Relaxed structures from a DFT study of BO adsorbed on Ru/Si-terminated CsCl-type RuSi(110)

They can include metastable forms and reference structures, such as a clean host or a free molecule. Learned potentials proposed many of the starting structures, and made any amorphous part.

A slab (BORu32Si32), relaxed in rev-vdW-DF2 with the first 32 atoms held:
66
Lattice="10.1525 0 0 -3.3842 9.5719 0 0 0 22.5" pbc="T T F"
Ru 0.846 1.196 6
Si 3.384 1.196 6
Ru 5.922 1.196 6
Si 8.46 1.196 6
Si 0 3.59 6
Ru 2.538 3.59 6
Si 5.076 3.59 6
Ru 7.614 3.59 6
Ru -0.846 5.982 6
Si 1.692 5.982 6
Ru 4.23 5.982 6
Si 6.768 5.982 6
Si -1.692 8.375 6
Ru 0.846 8.375 6
Si 3.384 8.375 6
Ru 5.922 8.375 6
Si 0 0 8.072
Ru 2.538 0 8.072
Si 5.076 0 8.072
Ru 7.614 0 8.072
Ru -0.846 2.393 8.072
Si 1.692 2.393 8.072
Ru 4.23 2.393 8.072
Si 6.768 2.393 8.072
Si -1.692 4.786 8.072
Ru 0.846 4.786 8.072
Si 3.384 4.786 8.072
Ru 5.922 4.786 8.072
Ru -2.538 7.179 8.072
Si 0 7.179 8.072
Ru 2.538 7.179 8.072
Si 5.076 7.179 8.072
Ru 0.868 1.194 10.114
Si 3.403 1.224 10.145
Ru 5.928 1.2 10.091
Ru 2.539 3.596 10.091
Ru 7.611 3.6 10.086
Ru -0.86 5.998 10.107
Ru 4.24 5.984 10.086
Ru 0.835 8.395 10.115
Ru 5.942 8.368 10.107
Si 8.451 1.197 10.182
Si -0.001 3.592 10.181
Si 5.07 3.582 10.177
Si 1.696 5.974 10.183
Si 6.757 5.967 10.197
Si -1.705 8.358 10.202
Si 3.386 8.375 10.181
Ru 4.205 2.356 12.119
Ru 9.286 2.416 12.119
Ru 5.892 4.745 12.129
Ru 0.838 4.769 12.131
Ru 2.564 7.169 12.12
Ru 4.218 9.558 12.131
Si 10.113 0.064 12.219
Si 0.07 7.163 12.221
Ru 7.601 7.157 12.186
Ru -0.895 9.507 12.211
Si 1.67 2.367 12.302
Si 6.758 2.365 12.268
Si 3.36 4.767 12.268
Si 8.445 4.783 12.267
Si 5.079 7.164 12.266
Si 1.674 9.542 12.303
B -1.561 8.578 13.904
O -2.155 7.755 14.633

A slab (BORu32Si32), relaxed in rev-vdW-DF2 with the first 32 atoms held:
66
Lattice="10.1525 0 0 -3.3842 9.5719 0 0 0 22.5" pbc="T T F"
Ru 0.846 1.196 6
Si 3.384 1.196 6
Ru 5.922 1.196 6
Si 8.46 1.196 6
Si 0 3.59 6
Ru 2.538 3.59 6
Si 5.076 3.59 6
Ru 7.614 3.59 6
Ru -0.846 5.982 6
Si 1.692 5.982 6
Ru 4.23 5.982 6
Si 6.768 5.982 6
Si -1.692 8.375 6
Ru 0.846 8.375 6
Si 3.384 8.375 6
Ru 5.922 8.375 6
Si 0 0 8.072
Ru 2.538 0 8.072
Si 5.076 0 8.072
Ru 7.614 0 8.072
Ru -0.846 2.393 8.072
Si 1.692 2.393 8.072
Ru 4.23 2.393 8.072
Si 6.768 2.393 8.072
Si -1.692 4.786 8.072
Ru 0.846 4.786 8.072
Si 3.384 4.786 8.072
Ru 5.922 4.786 8.072
Ru -2.538 7.179 8.072
Si 0 7.179 8.072
Ru 2.538 7.179 8.072
Si 5.076 7.179 8.072
Ru 0.835 1.216 10.114
Ru 5.941 1.188 10.107
Si 0.019 3.616 10.145
Ru 2.544 3.592 10.09
Ru 7.636 3.585 10.114
Ru -0.845 5.988 10.09
Ru 4.227 5.992 10.086
Ru 0.856 8.375 10.086
Ru 5.909 8.39 10.107
Si 3.386 1.195 10.181
Si 8.448 1.178 10.203
Si 5.067 3.59 10.183
Si 1.687 5.975 10.177
Si 6.767 5.984 10.181
Si -1.688 8.367 10.183
Si 3.373 8.36 10.197
Ru 4.217 2.379 12.13
Ru 0.82 4.749 12.118
Ru 5.903 4.808 12.12
Ru 2.509 7.138 12.13
Ru 7.606 7.162 12.13
Ru -0.819 9.561 12.12
Ru 9.258 2.325 12.213
Si 6.729 2.455 12.22
Ru 4.215 9.55 12.187
Si -3.313 9.555 12.22
Si 1.673 2.363 12.303
Si 3.373 4.757 12.268
Si 8.439 4.759 12.303
Si -0.024 7.159 12.268
Si 5.061 7.175 12.267
Si 1.694 9.556 12.267
B 8.598 1.391 13.906
O 8.014 0.565 14.639

A slab (BORu32Si32), relaxed in rev-vdW-DF2 with the first 32 atoms held:
66
Lattice="10.1525 0 0 -3.3842 9.5719 0 0 0 22.5" pbc="T T F"
Ru 0.846 1.196 6
Si 3.384 1.196 6
Ru 5.922 1.196 6
Si 8.46 1.196 6
Si 0 3.59 6
Ru 2.538 3.59 6
Si 5.076 3.59 6
Ru 7.614 3.59 6
Ru -0.846 5.982 6
Si 1.692 5.982 6
Ru 4.23 5.982 6
Si 6.768 5.982 6
Si -1.692 8.375 6
Ru 0.846 8.375 6
Si 3.384 8.375 6
Ru 5.922 8.375 6
Si 0 0 8.072
Ru 2.538 0 8.072
Si 5.076 0 8.072
Ru 7.614 0 8.072
Ru -0.846 2.393 8.072
Si 1.692 2.393 8.072
Ru 4.23 2.393 8.072
Si 6.768 2.393 8.072
Si -1.692 4.786 8.072
Ru 0.846 4.786 8.072
Si 3.384 4.786 8.072
Ru 5.922 4.786 8.072
Ru -2.538 7.179 8.072
Si 0 7.179 8.072
Ru 2.538 7.179 8.072
Si 5.076 7.179 8.072
Ru 0.844 1.198 10.095
Ru 5.901 1.212 10.107
Ru 2.56 3.575 10.107
Ru 7.617 3.588 10.095
Ru -0.85 5.986 10.087
Ru 4.228 5.984 10.095
Ru 0.849 8.374 10.095
Ru 5.927 8.372 10.087
Si 3.365 1.169 10.175
Si 8.462 1.199 10.184
Si -0.001 3.587 10.184
Si 5.096 3.617 10.175
Si 1.694 5.984 10.184
Si 6.771 5.986 10.185
Si -1.695 8.372 10.185
Si 3.382 8.374 10.183
Ru -0.846 2.393 12.138
Ru 0.839 4.791 12.117
Ru 5.926 4.792 12.126
Ru -2.538 7.179 12.13
Ru 2.538 7.179 12.138
Ru -0.85 9.566 12.127
Ru 4.237 9.567 12.117
Ru 4.23 2.393 12.192
Si 5.095 0.012 12.268
Si 10.151 -0.001 12.272
Si 1.698 2.415 12.268
Si 6.763 2.371 12.268
Si -1.69 4.787 12.272
Si 3.366 4.773 12.269
Si 0 7.177 12.272
Si 5.077 7.181 12.272
B 4.227 2.385 14.248
O 4.224 2.378 15.471

A slab (BORu32Si32), relaxed in rev-vdW-DF2 with the first 32 atoms held:
66
Lattice="10.1525 0 0 -3.3842 9.5719 0 0 0 22.5" pbc="T T F"
Ru 0.846 1.196 6
Si 3.384 1.196 6
Ru 5.922 1.196 6
Si 8.46 1.196 6
Si 0 3.59 6
Ru 2.538 3.59 6
Si 5.076 3.59 6
Ru 7.614 3.59 6
Ru -0.846 5.982 6
Si 1.692 5.982 6
Ru 4.23 5.982 6
Si 6.768 5.982 6
Si -1.692 8.375 6
Ru 0.846 8.375 6
Si 3.384 8.375 6
Ru 5.922 8.375 6
Si 0 0 8.072
Ru 2.538 0 8.072
Si 5.076 0 8.072
Ru 7.614 0 8.072
Ru -0.846 2.393 8.072
Si 1.692 2.393 8.072
Ru 4.23 2.393 8.072
Si 6.768 2.393 8.072
Si -1.692 4.786 8.072
Ru 0.846 4.786 8.072
Si 3.384 4.786 8.072
Ru 5.922 4.786 8.072
Ru -2.538 7.179 8.072
Si 0 7.179 8.072
Ru 2.538 7.179 8.072
Si 5.076 7.179 8.072
Ru 0.843 1.198 10.095
Ru 5.918 1.2 10.087
Ru 2.543 3.586 10.087
Ru 7.617 3.587 10.095
Ru -0.868 5.997 10.108
Ru 4.228 5.984 10.095
Ru 0.849 8.373 10.095
Ru 5.943 8.36 10.107
Si 3.387 1.2 10.185
Si 8.462 1.198 10.184
Si -0.002 3.588 10.184
Si 5.074 3.586 10.185
Si 1.693 5.985 10.184
Si 6.749 5.955 10.175
Si -1.673 8.403 10.176
Si 3.383 8.373 10.184
Ru 2.543 0.007 12.127
Ru 7.607 0.005 12.117
Ru -0.846 2.393 12.138
Ru 4.231 2.394 12.13
Ru 0.853 4.781 12.117
Ru 5.919 4.78 12.126
Ru 2.538 7.179 12.138
Ru -2.537 7.181 12.192
Si 5.078 0.001 12.272
Si 1.693 2.395 12.272
Si 6.768 2.391 12.272
Si -1.674 4.799 12.269
Si 3.382 4.786 12.272
Si -0.005 7.157 12.268
Si 5.082 7.2 12.269
Si 6.75 9.56 12.268
B -2.52 7.199 14.248
O -2.508 7.212 15.471

A slab (BORu32Si32), relaxed in rev-vdW-DF2 with the first 32 atoms held:
66
Lattice="10.1525 0 0 -3.3842 9.5719 0 0 0 22.5" pbc="T T F"
Ru 0.846 1.196 6
Si 3.384 1.196 6
Ru 5.922 1.196 6
Si 8.46 1.196 6
Si 0 3.59 6
Ru 2.538 3.59 6
Si 5.076 3.59 6
Ru 7.614 3.59 6
Ru -0.846 5.982 6
Si 1.692 5.982 6
Ru 4.23 5.982 6
Si 6.768 5.982 6
Si -1.692 8.375 6
Ru 0.846 8.375 6
Si 3.384 8.375 6
Ru 5.922 8.375 6
Si 0 0 8.072
Ru 2.538 0 8.072
Si 5.076 0 8.072
Ru 7.614 0 8.072
Ru -0.846 2.393 8.072
Si 1.692 2.393 8.072
Ru 4.23 2.393 8.072
Si 6.768 2.393 8.072
Si -1.692 4.786 8.072
Ru 0.846 4.786 8.072
Si 3.384 4.786 8.072
Ru 5.922 4.786 8.072
Ru -2.538 7.179 8.072
Si 0 7.179 8.072
Ru 2.538 7.179 8.072
Si 5.076 7.179 8.072
Ru 0.851 1.199 10.09
Ru 5.944 1.192 10.115
Si 8.479 1.222 10.145
Ru 2.534 3.599 10.086
Ru 7.615 3.595 10.09
Ru -0.836 5.982 10.086
Ru 4.216 5.997 10.108
Ru 0.865 8.367 10.108
Ru 5.911 8.394 10.115
Si 3.375 1.198 10.183
Si -0.006 3.582 10.177
Si 5.075 3.591 10.181
Si 1.681 5.967 10.196
Si 6.773 5.974 10.183
Si -1.69 8.375 10.181
Si 3.371 8.357 10.204
Ru 4.212 2.416 12.12
Ru 9.28 2.356 12.118
Ru 0.816 4.744 12.13
Ru 5.915 4.769 12.13
Ru -2.51 7.169 12.12
Ru -0.859 9.559 12.13
Si 5.036 0.063 12.22
Ru 2.521 7.154 12.187
Si 5.149 7.162 12.221
Ru 4.181 9.503 12.213
Si 1.682 2.364 12.268
Si 6.747 2.366 12.304
Si 3.368 4.783 12.267
Si 8.437 4.766 12.268
Si 0.002 7.163 12.267
Si 6.75 9.543 12.304
B 3.516 8.565 13.905
O 2.93 7.737 14.634
